Relaxed structures: R-3m CaCN2(01-12) on P63/mmc InSe(0001)

6 cells of CaCN2(01-12) on 8 of InSe(0001), with [2-1-10] along [1-100]; the film is strained by −0.2% and −4.9% in the plane and +2.6% along its normal. The learned potential PET-MAD placed the film on the substrate, for up to three pairs of terminations. DFT then relaxed up to 6 Å on each side of the interface, with the rest of the substrate held and the rest of the film rigid, and the same atoms of each slab alone.

The strained slab of R-3m CaCN2(01-12) alone (42 C, 42 Ca and 84 N atoms), relaxed in r2SCAN+rVV10:
168
Lattice="0 6.9726 0 -16.1025 0 0 0 0 32" pbc="T T F"
N -15.746 0.563 6.639
N -10.378 0.572 6.639
N -5.011 0.568 6.639
N -15.746 4.05 6.639
N -10.378 4.058 6.639
N -5.011 4.054 6.639
C -14.612 0.567 7.078
C -9.245 0.569 7.078
C -3.877 0.565 7.078
Ca -11.861 2.315 7.137
Ca -6.493 2.311 7.137
Ca -1.126 2.307 7.137
C -14.612 4.054 7.078
C -9.245 4.056 7.078
C -3.877 4.051 7.078
Ca -11.861 5.801 7.137
Ca -6.493 5.797 7.137
Ca -1.126 5.793 7.137
N -13.458 0.572 7.527
N -8.091 0.567 7.527
N -2.724 0.563 7.527
N -2.724 4.049 7.527
N -13.458 4.058 7.527
N -8.091 4.053 7.527
N -11.624 2.315 9.523
N -6.257 2.312 9.523
N -0.889 2.309 9.523
N -11.624 5.801 9.523
N -6.257 5.798 9.523
N -0.889 5.795 9.523
Ca -13.213 0.57 10.006
Ca -7.845 0.567 10.006
Ca -2.478 0.564 10.006
Ca -13.213 4.056 10.006
Ca -7.845 4.053 10.006
Ca -2.478 4.051 10.006
C -15.889 2.309 10.056
C -10.521 2.311 10.056
C -5.154 2.308 10.056
C -15.889 5.796 10.056
C -10.521 5.797 10.056
C -5.154 5.795 10.056
N -14.783 2.31 10.585
N -9.416 2.307 10.585
N -4.048 2.305 10.585
N -14.783 5.796 10.585
N -9.416 5.793 10.585
N -4.048 5.791 10.585
N -12.805 0.608 12.427
N -7.438 0.608 12.427
N -2.07 0.608 12.427
N -12.805 4.094 12.427
N -7.438 4.094 12.427
N -2.07 4.094 12.427
C -11.727 0.525 13.003
C -6.36 0.525 13.003
C -0.992 0.525 13.003
Ca -14.412 2.272 13.002
Ca -9.044 2.272 13.002
Ca -3.676 2.272 13.002
C -11.727 4.012 13.003
C -6.36 4.012 13.003
C -0.992 4.012 13.003
Ca -14.412 5.758 13.002
Ca -9.044 5.758 13.002
Ca -3.676 5.758 13.002
N -16.017 0.447 13.581
N -10.649 0.447 13.581
N -5.282 0.447 13.581
N -16.017 3.933 13.581
N -10.649 3.933 13.581
N -5.282 3.933 13.581
N -14.053 2.351 15.423
N -8.685 2.351 15.423
N -3.318 2.351 15.423
N -14.053 5.837 15.423
N -8.685 5.837 15.423
N -3.318 5.837 15.423
Ca -15.659 0.528 15.998
Ca -10.291 0.528 15.998
Ca -4.924 0.528 15.998
C -12.974 2.268 15.999
C -7.607 2.268 15.999
C -2.239 2.268 15.999
Ca -15.659 4.015 15.998
Ca -10.291 4.015 15.998
Ca -4.924 4.015 15.998
C -12.974 5.755 15.999
C -7.607 5.755 15.999
C -2.239 5.755 15.999
N -11.896 2.19 16.577
N -6.529 2.19 16.577
N -1.161 2.19 16.577
N -11.896 5.676 16.577
N -6.529 5.676 16.577
N -1.161 5.676 16.577
N -15.3 0.608 18.419
N -9.932 0.608 18.419
N -4.565 0.608 18.419
N -15.3 4.094 18.419
N -9.932 4.094 18.419
N -4.565 4.094 18.419
C -14.222 0.525 18.995
C -8.854 0.525 18.995
C -3.487 0.525 18.995
Ca -11.539 2.272 18.994
Ca -6.171 2.272 18.994
Ca -0.803 2.272 18.994
C -14.222 4.012 18.995
C -8.854 4.012 18.995
C -3.487 4.012 18.995
Ca -11.539 5.758 18.994
Ca -6.171 5.758 18.994
Ca -0.803 5.758 18.994
N -13.143 0.447 19.573
N -7.776 0.447 19.573
N -2.409 0.447 19.573
N -13.143 3.933 19.573
N -7.776 3.933 19.573
N -2.409 3.933 19.573
N -11.163 2.236 21.421
N -5.796 2.236 21.421
N -0.428 2.236 21.421
N -11.163 5.722 21.421
N -5.796 5.722 21.421
N -0.428 5.722 21.421
Ca -12.741 0.49 22.005
Ca -7.373 0.49 22.005
Ca -2.006 0.49 22.005
C -15.429 2.232 21.953
C -10.062 2.232 21.953
C -4.694 2.232 21.953
Ca -12.741 3.977 22.005
Ca -7.373 3.977 22.005
Ca -2.006 3.977 22.005
C -15.429 5.719 21.953
C -10.062 5.719 21.953
C -4.694 5.719 21.953
N -14.33 2.233 22.488
N -8.963 2.233 22.488
N -3.595 2.233 22.488
N -14.33 5.72 22.488
N -8.963 5.72 22.488
N -3.595 5.72 22.488
N -12.468 0.492 24.496
N -7.101 0.492 24.496
N -1.733 0.492 24.496
N -12.468 3.978 24.496
N -7.101 3.978 24.496
N -1.733 3.978 24.496
Ca -14.07 2.237 24.877
Ca -8.703 2.237 24.877
Ca -3.335 2.237 24.877
Ca -14.07 5.723 24.877
Ca -8.703 5.723 24.877
Ca -3.335 5.723 24.877
C -11.322 0.492 24.962
C -5.954 0.492 24.962
C -0.587 0.492 24.962
C -11.322 3.978 24.962
C -5.954 3.978 24.962
C -0.587 3.978 24.962
N -15.559 0.495 25.403
N -10.191 0.495 25.403
N -4.824 0.495 25.403
N -15.559 3.981 25.403
N -10.191 3.981 25.403
N -4.824 3.981 25.403
